Relaxed crystal structures

HoAgPb (P63mc), relaxed in r2SCAN:
{"group": "P6_3mc", "cell": {"a": 4.753, "c": 7.479}, "sites": [["Ho", "2a", 0, 0, 0], ["Ag", "2b", "1/3", "2/3", 0.1792], ["Pb", "2b", "1/3", "2/3", 0.7805]]}

HoCuPb (P63mc), relaxed in r2SCAN:
{"group": "P6_3mc", "cell": {"a": 4.554, "c": 7.334}, "sites": [["Ho", "2a", 0, 0, 0], ["Cu", "2b", "1/3", "2/3", 0.168], ["Pb", "2b", "1/3", "2/3", 0.7696]]}

LuAgPb (P-62m), relaxed in r2SCAN:
{"group": "P-62m", "cell": {"a": 7.399, "c": 4.48}, "sites": [["Lu", "3g", 0.5701, 0, 0.5], ["Ag", "3f", 0.2463, 0, 0], ["Pb", "2c", "1/3", "2/3", 0], ["Pb", "1b", 0, 0, 0.5]]}

HoAuPb (F-43m), relaxed in r2SCAN:
{"group": "F-43m", "cell": {"a": 6.755}, "sites": [["Ho", "4a", 0, 0, 0], ["Au", "4c", 0.25, 0.25, 0.25], ["Pb", "4b", 0.5, 0.5, 0.5]]}

ScAgPb (P63mc), relaxed in r2SCAN:
{"group": "P6_3mc", "cell": {"a": 4.663, "c": 7.212}, "sites": [["Sc", "2a", 0, 0, 0], ["Ag", "2b", "1/3", "2/3", 0.1754], ["Pb", "2b", "1/3", "2/3", 0.7783]]}

ThMgAg2Pb2 (Pmn21), relaxed in r2SCAN:
{"group": "Pmn2_1", "cell": {"a": 4.823, "b": 8.215, "c": 7.651}, "sites": [["Th", "2a", 0, 0.2547, 0], ["Mg", "2a", 0, 0.2964, 0.5245], ["Ag", "2a", 0, 0.5918, 0.1992], ["Ag", "2a", 0, 0.9598, 0.6587], ["Pb", "2a", 0, 0.6107, 0.7857], ["Pb", "2a", 0, 0.9299, 0.2864]]}

LaAgPb (P63mc), relaxed in PBEsol:
{"group": "P6_3mc", "cell": {"a": 4.863, "c": 7.751}, "sites": [["La", "2a", 0, 0, 0], ["Ag", "2b", "1/3", "2/3", 0.1963], ["Pb", "2b", "1/3", "2/3", 0.782]]}

Lu2CuAgPb2 (P3m1), relaxed in r2SCAN:
{"group": "P3m1", "cell": {"a": 4.631, "c": 7.325}, "sites": [["Lu", "1a", 0, 0, 0], ["Lu", "1a", 0, 0, 0.4927], ["Cu", "1b", "1/3", "2/3", 0.1638], ["Ag", "1c", "2/3", "1/3", 0.6653], ["Pb", "1b", "1/3", "2/3", 0.7808], ["Pb", "1c", "2/3", "1/3", 0.2612]]}

Nd2CuAgPb2 (P3m1), relaxed in PBEsol:
{"group": "P3m1", "cell": {"a": 4.727, "c": 7.541}, "sites": [["Nd", "1a", 0, 0, 0], ["Nd", "1a", 0, 0, 0.4937], ["Cu", "1b", "1/3", "2/3", 0.1799], ["Ag", "1c", "2/3", "1/3", 0.6849], ["Pb", "1b", "1/3", "2/3", 0.7794], ["Pb", "1c", "2/3", "1/3", 0.2648]]}

LaLuAg2Pb2 (P3m1), relaxed in r2SCAN:
{"group": "P3m1", "cell": {"a": 4.808, "c": 7.722}, "sites": [["La", "1a", 0, 0, 0], ["Lu", "1a", 0, 0, 0.5044], ["Ag", "1b", "1/3", "2/3", 0.2165], ["Ag", "1c", "2/3", "1/3", 0.6722], ["Pb", "1b", "1/3", "2/3", 0.7734], ["Pb", "1c", "2/3", "1/3", 0.2908]]}

Sm2CuAuPb2 (P3m1), relaxed in PBEsol:
{"group": "P3m1", "cell": {"a": 4.687, "c": 7.465}, "sites": [["Sm", "1a", 0, 0, 0], ["Sm", "1a", 0, 0, 0.4968], ["Cu", "1b", "1/3", "2/3", 0.1756], ["Au", "1c", "2/3", "1/3", 0.6689], ["Pb", "1b", "1/3", "2/3", 0.7823], ["Pb", "1c", "2/3", "1/3", 0.2591]]}

Ho2CuAuPb2 (P3m1), relaxed in r2SCAN:
{"group": "P3m1", "cell": {"a": 4.645, "c": 7.458}, "sites": [["Ho", "1a", 0, 0, 0], ["Ho", "1a", 0, 0, 0.4962], ["Cu", "1b", "1/3", "2/3", 0.1655], ["Au", "1c", "2/3", "1/3", 0.6559], ["Pb", "1b", "1/3", "2/3", 0.7833], ["Pb", "1c", "2/3", "1/3", 0.256]]}

Gd2CuAuPb2 (P3m1), relaxed in r2SCAN:
{"group": "P3m1", "cell": {"a": 4.7, "c": 7.541}, "sites": [["Gd", "1a", 0, 0, 0], ["Gd", "1a", 0, 0, 0.4959], ["Cu", "1b", "1/3", "2/3", 0.1713], ["Au", "1c", "2/3", "1/3", 0.6648], ["Pb", "1b", "1/3", "2/3", 0.7831], ["Pb", "1c", "2/3", "1/3", 0.2589]]}
